Relaxed structures from a DFT study of an adlayer of PhMe on Mo(110)

They can include metastable forms and reference structures, such as a clean host or a free molecule. Learned potentials proposed many of the starting structures, and made any amorphous part.

A slab (C21H24Mo64), relaxed in rev-vdW-DF2 with the first 32 atoms held:
109
Lattice="10.9074 0 0 -3.6358 10.2836 0 0 0 25" pbc="T T F"
Mo 0 0 6
Mo 2.727 0 6
Mo 5.454 0 6
Mo 8.181 0 6
Mo -0.909 2.571 6
Mo 1.818 2.571 6
Mo 4.545 2.571 6
Mo 7.272 2.571 6
Mo -1.818 5.142 6
Mo 0.909 5.142 6
Mo 3.636 5.142 6
Mo 6.363 5.142 6
Mo -2.727 7.713 6
Mo 0 7.713 6
Mo 2.727 7.713 6
Mo 5.454 7.713 6
Mo 0.909 1.285 8.226
Mo 3.636 1.285 8.226
Mo 6.363 1.285 8.226
Mo 9.089 1.285 8.226
Mo 0 3.856 8.226
Mo 2.727 3.856 8.226
Mo 5.454 3.856 8.226
Mo 8.181 3.856 8.226
Mo -0.909 6.427 8.226
Mo 1.818 6.427 8.226
Mo 4.545 6.427 8.226
Mo 7.272 6.427 8.226
Mo -1.818 8.998 8.226
Mo 0.909 8.998 8.226
Mo 3.636 8.998 8.226
Mo 6.363 8.998 8.226
Mo 2.72 0.014 10.434
Mo 5.443 -0.001 10.443
Mo 1.801 2.581 10.432
Mo 0.9 5.143 10.439
Mo 6.392 5.142 10.429
Mo 2.718 7.714 10.437
Mo 5.454 7.69 10.434
Mo 0.013 0.007 10.484
Mo 8.178 0.014 10.491
Mo -0.913 2.581 10.465
Mo 4.552 2.561 10.457
Mo 7.281 2.589 10.461
Mo -1.798 5.148 10.464
Mo 3.644 5.148 10.473
Mo -0.004 7.717 10.519
Mo 8.172 7.703 10.519
Mo 4.544 6.436 12.532
Mo 0.892 1.22 12.581
Mo 3.634 1.309 12.557
Mo 8.131 3.846 12.636
Mo 2.725 3.868 12.596
Mo 7.283 6.492 12.634
Mo 3.593 8.937 12.571
Mo 0.917 9.021 12.591
Mo 6.345 1.248 12.691
Mo 9.024 1.267 12.672
Mo 0.011 3.799 12.687
Mo 5.47 3.892 12.72
Mo -0.886 6.404 12.704
Mo 6.227 8.983 12.71
Mo 1.819 6.455 12.776
Mo -1.693 9.038 12.829
C 1.019 0.02 14.612
C 10.445 -0.001 14.651
C 7.587 1.596 14.75
C 5.214 2.244 14.687
C 1.66 3.738 14.733
C 2.431 4.967 14.67
C 6.853 7.795 14.689
C 7.997 2.997 14.794
C 6.963 4.013 14.759
C -0.436 5.05 14.781
C 0.351 6.282 14.754
C -2.576 7.819 14.783
C 6.202 1.219 14.889
C 5.542 3.665 14.86
C 0.235 3.781 14.902
C 6.125 9.037 14.902
H 4.183 1.952 14.963
H 3.46 4.919 15.019
C 1.795 6.248 14.953
C -1.895 9.085 15.026
H 1.468 0.913 15.074
H 9.996 0.902 15.075
H 2.162 2.838 15.097
H 6.338 6.909 15.085
H 8.249 0.868 15.217
H 7.231 4.972 15.212
H -1.443 5.103 15.199
H -0.117 7.177 15.157
H -2.134 6.97 15.313
H 1.29 9.812 15.274
H -0.241 2.956 15.431
H 8.873 3.224 15.4
H 5.172 9.025 15.433
H 3.026 9.49 15.422
H 4.938 4.248 15.561
C 2.245 10.239 15.615
H 3.468 7.218 15.934
C 2.399 7.008 16.106
H 1.881 7.952 16.291
C -1.064 9.244 16.279
H -0.51 10.193 16.27
H -0.348 8.43 16.456
H 5.822 0.117 16.712
H 2.319 6.4 17.028
H -1.742 9.268 17.153

A slab (C21H24Mo64), relaxed in rev-vdW-DF2 with the first 32 atoms held:
109
Lattice="10.9074 0 0 -3.6358 10.2836 0 0 0 25" pbc="T T F"
Mo 0 0 6
Mo 2.727 0 6
Mo 5.454 0 6
Mo 8.181 0 6
Mo -0.909 2.571 6
Mo 1.818 2.571 6
Mo 4.545 2.571 6
Mo 7.272 2.571 6
Mo -1.818 5.142 6
Mo 0.909 5.142 6
Mo 3.636 5.142 6
Mo 6.363 5.142 6
Mo -2.727 7.713 6
Mo 0 7.713 6
Mo 2.727 7.713 6
Mo 5.454 7.713 6
Mo 0.909 1.285 8.226
Mo 3.636 1.285 8.226
Mo 6.363 1.285 8.226
Mo 9.089 1.285 8.226
Mo 0 3.856 8.226
Mo 2.727 3.856 8.226
Mo 5.454 3.856 8.226
Mo 8.181 3.856 8.226
Mo -0.909 6.427 8.226
Mo 1.818 6.427 8.226
Mo 4.545 6.427 8.226
Mo 7.272 6.427 8.226
Mo -1.818 8.998 8.226
Mo 0.909 8.998 8.226
Mo 3.636 8.998 8.226
Mo 6.363 8.998 8.226
Mo 7.255 2.583 10.435
Mo 9.998 2.561 10.43
Mo 6.334 5.14 10.441
Mo 3.624 5.152 10.432
Mo 0.003 7.718 10.45
Mo -3.612 10.276 10.442
Mo 8.187 0.012 10.481
Mo 1.82 2.557 10.487
Mo 4.535 2.585 10.482
Mo 9.069 5.149 10.483
Mo 0.92 5.166 10.455
Mo -2.717 7.712 10.489
Mo 2.729 7.749 10.475
Mo 5.455 7.696 10.473
Mo -0.885 10.254 10.453
Mo 1.829 10.282 10.474
Mo 9.05 1.323 12.53
Mo 0.942 1.285 12.573
Mo -0.082 3.755 12.641
Mo 8.111 3.845 12.55
Mo 5.429 3.851 12.607
Mo 1.776 6.374 12.609
Mo 4.616 6.495 12.632
Mo -1.768 8.936 12.599
Mo 6.433 9.105 12.644
Mo 3.616 1.291 12.718
Mo 6.37 1.283 12.673
Mo -0.847 6.359 12.688
Mo 3.682 8.922 12.738
Mo 0.923 9.02 12.737
Mo 2.712 3.912 12.762
Mo 7.256 6.379 12.797
C 7.605 8.184 14.536
C 0.592 5.923 14.641
C 1.041 3.069 14.679
C -0.513 4.968 14.657
C 1.973 5.382 14.696
C 5.74 6.562 14.655
C 4.759 7.691 14.709
C 2.336 9.705 14.721
C -0.306 3.555 14.845
H 4.907 3.927 14.766
H -2.24 8.379 14.798
C 5.309 9.046 14.803
C 6.278 0.842 14.888
C 3.819 1.303 14.9
C 5.201 1.775 14.88
C 2.197 3.952 14.877
C 7.193 6.797 14.907
C 0.988 9.219 14.929
C 6.711 9.276 14.852
C -0.07 10.166 14.852
H 1.185 2.011 14.971
H -1.492 5.335 14.974
H 5.381 5.693 15.213
H 2.688 6.017 15.23
H 3.052 9.021 15.166
H 4.705 9.837 15.245
H -1.06 9.857 15.199
H 9.633 1.674 15.309
H 0.422 6.804 15.259
H 7.109 10.206 15.26
H 7.204 1.136 15.389
H 8.557 3.089 15.358
C 5.458 3.164 15.381
H 6.526 3.408 15.395
H 3.916 7.478 15.38
H 3.099 1.892 15.461
H 0.845 8.308 15.505
C 9.577 2.741 15.584
H 2.953 3.668 15.61
C 7.718 6.303 16.239
H 5.048 3.309 16.4
H 7.596 5.216 16.364
H -2.125 6.549 16.384
H 9.732 2.817 16.679
H 7.163 6.796 17.061

A slab (C28H32Mo64), relaxed in rev-vdW-DF2 with the first 32 atoms held:
124
Lattice="10.9074 0 0 -3.6358 10.2836 0 0 0 25" pbc="T T F"
Mo 0 0 6
Mo 2.727 0 6
Mo 5.454 0 6
Mo 8.181 0 6
Mo -0.909 2.571 6
Mo 1.818 2.571 6
Mo 4.545 2.571 6
Mo 7.272 2.571 6
Mo -1.818 5.142 6
Mo 0.909 5.142 6
Mo 3.636 5.142 6
Mo 6.363 5.142 6
Mo -2.727 7.713 6
Mo 0 7.713 6
Mo 2.727 7.713 6
Mo 5.454 7.713 6
Mo 0.909 1.285 8.226
Mo 3.636 1.285 8.226
Mo 6.363 1.285 8.226
Mo 9.089 1.285 8.226
Mo 0 3.856 8.226
Mo 2.727 3.856 8.226
Mo 5.454 3.856 8.226
Mo 8.181 3.856 8.226
Mo -0.909 6.427 8.226
Mo 1.818 6.427 8.226
Mo 4.545 6.427 8.226
Mo 7.272 6.427 8.226
Mo -1.818 8.998 8.226
Mo 0.909 8.998 8.226
Mo 3.636 8.998 8.226
Mo 6.363 8.998 8.226
Mo 1.811 2.572 10.437
Mo 7.265 2.572 10.437
Mo -1.804 5.116 10.447
Mo 3.65 5.116 10.447
Mo -0.007 7.714 10.437
Mo 5.447 7.714 10.437
Mo -3.622 10.258 10.447
Mo 1.832 10.258 10.447
Mo 2.747 0.001 10.464
Mo 8.201 0.001 10.464
Mo -0.9 2.574 10.479
Mo 4.554 2.574 10.479
Mo 0.929 5.143 10.464
Mo 6.383 5.143 10.464
Mo -2.718 7.716 10.479
Mo 2.736 7.716 10.479
Mo 3.631 1.337 12.538
Mo 9.085 1.336 12.538
Mo 1.813 6.478 12.539
Mo 7.267 6.478 12.538
Mo 0.942 1.231 12.667
Mo 6.396 1.231 12.667
Mo 0.075 3.821 12.745
Mo 5.529 3.822 12.745
Mo -0.876 6.373 12.666
Mo 4.578 6.373 12.667
Mo -1.743 8.963 12.745
Mo 3.711 8.963 12.745
Mo 2.706 3.825 12.755
Mo 8.16 3.826 12.755
Mo 0.888 8.967 12.755
Mo 6.342 8.968 12.755
C 4.842 0.488 14.377
C 10.296 0.488 14.377
C 3.025 5.63 14.377
C 8.479 5.63 14.377
H 4.031 1.233 14.57
H 9.484 1.232 14.57
H 2.213 6.375 14.57
H 7.667 6.374 14.57
C 1.747 0.133 14.69
C 7.201 0.133 14.69
C -0.071 5.275 14.69
C 5.383 5.275 14.69
C 0.679 1.073 14.753
C 6.133 1.073 14.754
C -1.139 6.215 14.753
C 4.315 6.215 14.754
C -0.35 3.858 14.961
C 5.103 3.858 14.961
C 2.722 4.313 14.99
C 8.176 4.313 14.99
C -2.169 9 14.96
C 3.285 9 14.962
C 0.904 9.455 14.99
C 6.358 9.454 14.99
H 2.656 0.49 15.153
H 8.109 0.489 15.153
H 0.838 5.631 15.152
H 6.292 5.631 15.153
C 3.785 3.505 15.378
C 9.24 3.505 15.379
C 1.967 8.646 15.378
C 7.421 8.647 15.378
H 0.744 1.854 15.502
H 6.197 1.853 15.503
H 0.439 3.359 15.507
H 5.893 3.358 15.505
H -1.074 6.995 15.502
H 4.38 6.995 15.503
H -1.379 8.5 15.505
H 4.074 8.5 15.508
H 1.816 4.202 15.573
H 7.27 4.202 15.573
H -0.002 9.345 15.573
H 5.452 9.344 15.573
C 3.584 2.568 16.544
C 9.039 2.568 16.544
C 1.764 7.709 16.543
C 7.221 7.71 16.544
H 4.286 1.726 16.573
H 9.741 1.725 16.573
H 2.557 2.179 16.594
H 8.012 2.179 16.595
H 2.467 6.866 16.573
H 7.923 6.867 16.573
H 0.738 7.319 16.592
H 6.194 7.32 16.595
H 3.754 3.156 17.465
H 9.209 3.155 17.466
H 1.933 8.296 17.465
H 7.392 8.297 17.466

A slab (C28H32Mo64), relaxed in rev-vdW-DF2 with the first 32 atoms held:
124
Lattice="10.9074 0 0 -3.6358 10.2836 0 0 0 25" pbc="T T F"
Mo 0 0 6
Mo 2.727 0 6
Mo 5.454 0 6
Mo 8.181 0 6
Mo -0.909 2.571 6
Mo 1.818 2.571 6
Mo 4.545 2.571 6
Mo 7.272 2.571 6
Mo -1.818 5.142 6
Mo 0.909 5.142 6
Mo 3.636 5.142 6
Mo 6.363 5.142 6
Mo -2.727 7.713 6
Mo 0 7.713 6
Mo 2.727 7.713 6
Mo 5.454 7.713 6
Mo 0.909 1.285 8.226
Mo 3.636 1.285 8.226
Mo 6.363 1.285 8.226
Mo 9.089 1.285 8.226
Mo 0 3.856 8.226
Mo 2.727 3.856 8.226
Mo 5.454 3.856 8.226
Mo 8.181 3.856 8.226
Mo -0.909 6.427 8.226
Mo 1.818 6.427 8.226
Mo 4.545 6.427 8.226
Mo 7.272 6.427 8.226
Mo -1.818 8.998 8.226
Mo 0.909 8.998 8.226
Mo 3.636 8.998 8.226
Mo 6.363 8.998 8.226
Mo 2.745 0.018 10.426
Mo 8.174 0.026 10.447
Mo -0.912 2.584 10.433
Mo 1.831 2.576 10.44
Mo 6.36 5.146 10.443
Mo -1.807 5.162 10.449
Mo 8.166 7.703 10.445
Mo 4.556 2.566 10.518
Mo 7.273 2.573 10.464
Mo 0.923 5.117 10.476
Mo 3.678 5.152 10.49
Mo 0.008 7.693 10.467
Mo 2.719 7.703 10.458
Mo 5.45 7.707 10.476
Mo 1.807 10.279 10.474
Mo 7.225 10.275 10.458
Mo 0.863 1.276 12.521
Mo 8.181 3.825 12.546
Mo -1.777 8.959 12.524
Mo 3.662 8.964 12.546
Mo 0.051 3.884 12.629
Mo -0.886 6.33 12.648
Mo 4.569 6.379 12.638
Mo 3.537 1.226 12.704
Mo 6.333 1.216 12.717
Mo 5.496 3.83 12.709
Mo 2.736 3.86 12.709
Mo 1.845 6.526 12.715
Mo 7.299 6.462 12.678
Mo 0.833 8.996 12.657
Mo 6.361 8.985 12.659
Mo 9.07 1.322 12.818
C 7.982 8.194 14.317
C 3.185 7.578 14.431
H 3.796 8.581 14.39
H -1.994 8.946 14.411
H 0.894 0.953 14.496
C 1.825 1.625 14.479
C 1.49 3.08 14.46
H 1.475 8.964 14.483
C 8.51 3.053 14.635
C 7.137 3.602 14.636
H -1.318 6.722 14.604
C 1.715 7.823 14.597
C 6.028 2.658 14.669
H 0.412 3.354 14.676
C 8.454 6.83 14.719
H 6.533 9.77 14.821
C 6.295 1.262 14.944
C 7.633 0.797 15.024
C 8.79 1.66 15.041
H 5.057 3.031 15.027
H 9.255 3.753 15.016
H 6.987 4.557 15.145
C 6.849 8.735 15.057
C 2.434 3.91 15.192
H 5.492 0.631 15.316
H 2.2 4.969 15.273
C 2.817 1.122 15.392
H 4.918 6.627 15.399
H 2.891 0.038 15.517
C 3.853 6.852 15.51
H 4.138 10.085 15.452
C 1.108 7.431 15.865
H 0.06 7.706 16.027
H -0.251 2.08 16.115
C 8.122 6.403 16.069
C 9.712 1.532 16.244
C 3.28 3.347 16.166
C 6.435 8.163 16.246
C 3.446 1.967 16.318
H -0.964 5.247 16.306
H 9.96 0.496 16.501
C 3.214 6.561 16.679
H 3.809 4.022 16.843
C 8.974 5.402 16.803
C 7.103 7.034 16.766
H 5.636 8.627 16.828
H 8.479 4.423 16.895
C 1.821 6.853 16.882
H 9.205 1.968 17.127
H 4.427 0.331 17.349
C 4.246 1.411 17.465
H 3.773 6.088 17.491
H 5.224 1.911 17.561
H -1.738 5.758 17.825
H 6.865 6.694 17.778
C 1.199 6.503 18.203
H 1.082 5.41 18.314
H 0.209 6.964 18.318
H 3.71 1.555 18.418
H 1.835 6.842 19.037

A slab (C28H32Mo64), relaxed in rev-vdW-DF2 with the first 32 atoms held:
124
Lattice="10.9074 0 0 -3.6358 10.2836 0 0 0 25" pbc="T T F"
Mo 0 0 6
Mo 2.727 0 6
Mo 5.454 0 6
Mo 8.181 0 6
Mo -0.909 2.571 6
Mo 1.818 2.571 6
Mo 4.545 2.571 6
Mo 7.272 2.571 6
Mo -1.818 5.142 6
Mo 0.909 5.142 6
Mo 3.636 5.142 6
Mo 6.363 5.142 6
Mo -2.727 7.713 6
Mo 0 7.713 6
Mo 2.727 7.713 6
Mo 5.454 7.713 6
Mo 0.909 1.285 8.226
Mo 3.636 1.285 8.226
Mo 6.363 1.285 8.226
Mo 9.089 1.285 8.226
Mo 0 3.856 8.226
Mo 2.727 3.856 8.226
Mo 5.454 3.856 8.226
Mo 8.181 3.856 8.226
Mo -0.909 6.427 8.226
Mo 1.818 6.427 8.226
Mo 4.545 6.427 8.226
Mo 7.272 6.427 8.226
Mo -1.818 8.998 8.226
Mo 0.909 8.998 8.226
Mo 3.636 8.998 8.226
Mo 6.363 8.998 8.226
Mo 2.732 0.029 10.431
Mo 8.197 0.016 10.434
Mo 0.91 5.132 10.448
Mo 6.367 5.15 10.446
Mo -1.824 5.161 10.45
Mo 2.722 7.695 10.446
Mo -0.896 2.564 10.458
Mo 1.826 2.586 10.467
Mo 4.546 2.564 10.487
Mo 7.276 2.593 10.466
Mo 3.666 5.134 10.504
Mo -0.002 7.711 10.476
Mo 5.454 7.711 10.472
Mo 8.166 7.715 10.467
Mo 1.818 10.27 10.459
Mo 7.271 10.277 10.472
Mo 3.66 8.948 12.538
Mo 6.332 1.155 12.64
Mo 3.639 1.31 12.618
Mo 8.133 3.774 12.645
Mo -0.046 3.907 12.565
Mo 0.83 8.976 12.641
Mo -1.782 9.058 12.588
Mo 0.929 1.327 12.69
Mo 9.05 1.301 12.655
Mo 2.691 3.84 12.697
Mo 5.475 3.897 12.739
Mo -0.911 6.356 12.653
Mo 4.557 6.382 12.68
Mo 1.816 6.491 12.672
Mo 7.322 6.481 12.665
Mo 6.357 9.001 12.661
C 7.982 8.248 14.339
C 3.225 7.618 14.351
H 3.741 8.688 14.428
C 5.181 2.055 14.515
C 0.931 3.036 14.483
H 0.065 3.815 14.522
H -1.216 6.902 14.547
H 1.352 8.78 14.541
H -2.057 9.083 14.469
C 1.756 7.698 14.615
C 6.969 3.759 14.656
C -2.364 6.896 14.654
H 4.138 1.769 14.772
C 7.996 2.673 14.791
C 5.545 3.453 14.815
C 6.143 1.032 14.901
H 10.343 1.499 14.915
H 6.386 9.646 14.914
C 0.504 1.721 14.964
H 2.317 4.654 15.042
H 5.068 6.607 15.041
C 7.5 1.355 15.112
C 2.13 3.578 15.13
H 7.25 4.699 15.128
C 6.828 8.658 15.124
C 3.984 6.711 15.209
H 5.763 0.107 15.338
H 8.887 2.964 15.353
H 4.956 4.049 15.51
H -1.106 4.858 15.801
C 1.264 1.02 15.928
C 1.278 7.162 15.875
C 8.254 6.356 15.971
H 4.334 9.748 16.065
C 8.188 0.535 16.171
H 9.272 0.683 16.232
C 2.753 2.88 16.159
H 0.251 7.403 16.167
H 0.893 0.054 16.283
C 6.481 7.999 16.29
C 3.44 6.196 16.362
C 2.388 1.57 16.53
C -1.75 5.314 16.566
H 3.558 3.364 16.715
C 2.085 6.451 16.737
C 7.222 6.881 16.73
H 5.66 8.368 16.906
H 4.073 5.61 17.034
H 4.093 0.379 17.124
H 7.772 0.852 17.146
H 8.586 4.522 17.076
H -1.09 5.77 17.319
C 3.175 0.811 17.562
H 7.004 6.443 17.708
H 1.305 4.844 17.959
C 1.582 5.91 18.047
H -1.047 10.264 17.981
H 3.493 1.464 18.39
H 0.701 6.462 18.403
H 2.359 5.979 18.824

A slab (C28H32Mo64), relaxed in rev-vdW-DF2 with the first 32 atoms held:
124
Lattice="10.9074 0 0 -3.6358 10.2836 0 0 0 25" pbc="T T F"
Mo 0 0 6
Mo 2.727 0 6
Mo 5.454 0 6
Mo 8.181 0 6
Mo -0.909 2.571 6
Mo 1.818 2.571 6
Mo 4.545 2.571 6
Mo 7.272 2.571 6
Mo -1.818 5.142 6
Mo 0.909 5.142 6
Mo 3.636 5.142 6
Mo 6.363 5.142 6
Mo -2.727 7.713 6
Mo 0 7.713 6
Mo 2.727 7.713 6
Mo 5.454 7.713 6
Mo 0.909 1.285 8.226
Mo 3.636 1.285 8.226
Mo 6.363 1.285 8.226
Mo 9.089 1.285 8.226
Mo 0 3.856 8.226
Mo 2.727 3.856 8.226
Mo 5.454 3.856 8.226
Mo 8.181 3.856 8.226
Mo -0.909 6.427 8.226
Mo 1.818 6.427 8.226
Mo 4.545 6.427 8.226
Mo 7.272 6.427 8.226
Mo -1.818 8.998 8.226
Mo 0.909 8.998 8.226
Mo 3.636 8.998 8.226
Mo 6.363 8.998 8.226
Mo 4.538 2.566 10.427
Mo 9.991 2.567 10.426
Mo 0.891 5.132 10.444
Mo 3.629 5.145 10.447
Mo 6.344 5.133 10.445
Mo 9.082 5.145 10.447
Mo -0.913 10.268 10.442
Mo 4.54 10.268 10.441
Mo 5.439 0.017 10.477
Mo 10.892 0.017 10.476
Mo 1.823 2.547 10.456
Mo 7.276 2.547 10.457
Mo 0.005 7.7 10.478
Mo 2.728 7.704 10.467
Mo 5.459 7.7 10.478
Mo 8.182 7.704 10.467
Mo 0.013 3.911 12.561
Mo 2.677 3.864 12.619
Mo 5.467 3.911 12.561
Mo 8.131 3.865 12.619
Mo 1.898 6.506 12.629
Mo 7.352 6.507 12.629
Mo -1.828 9.084 12.579
Mo 3.625 9.083 12.577
Mo 0.907 1.262 12.65
Mo 6.361 1.262 12.653
Mo 3.649 1.355 12.682
Mo 9.103 1.356 12.682
Mo 0.796 9.081 12.71
Mo 6.25 9.082 12.709
Mo -0.827 6.396 12.848
Mo 4.626 6.396 12.847
C 1.234 4.18 14.531
C 6.688 4.183 14.53
C 3.852 0.1 14.644
C 9.306 0.098 14.643
C 2.362 5.074 14.612
C 7.817 5.078 14.611
C -0.859 9.408 14.63
C 4.594 9.408 14.629
C -2.226 9.955 14.646
C 3.227 9.957 14.642
C -0.103 4.778 14.65
C 5.352 4.78 14.65
C 0.894 7.032 14.737
C 6.348 7.035 14.738
C 2.198 6.478 14.813
C 7.652 6.481 14.813
C 3.51 1.528 14.946
C 8.968 1.527 14.947
H 1.327 3.216 15.02
H 6.782 3.22 15.019
H 3.28 4.641 14.979
H 8.734 4.645 14.979
C -0.269 6.19 15.04
C 5.185 6.191 15.04
H -2.927 9.176 14.971
H 2.526 9.18 14.97
H -0.749 4.093 15.209
H 4.707 4.095 15.21
H -2.451 7.087 15.2
H 3.003 7.084 15.2
H 0.86 8.032 15.168
H 6.313 8.034 15.168
H 1.105 10.059 15.173
H 6.56 10.056 15.17
H 4.375 2.104 15.292
H 9.834 2.1 15.296
H -0.758 8.538 15.267
H 4.692 8.538 15.265
C 1.255 0.868 15.497
C 6.707 0.875 15.486
C 2.327 1.671 15.768
C 7.782 1.674 15.762
H 0.38 0.929 16.148
H 5.831 0.94 16.134
C -0.761 6.375 16.478
C 4.692 6.376 16.478
H -1.627 5.749 16.731
H 3.828 5.749 16.731
H -1.013 7.415 16.739
H 4.439 7.416 16.739
H 2.824 3.528 16.798
H 8.284 3.527 16.796
C 2.371 2.543 16.992
C 7.823 2.546 16.987
H 0.068 6.074 17.148
H 5.522 6.077 17.148
H 1.368 2.705 17.414
H 6.818 2.713 17.403
H 2.99 2.056 17.767
H 8.434 2.054 17.765
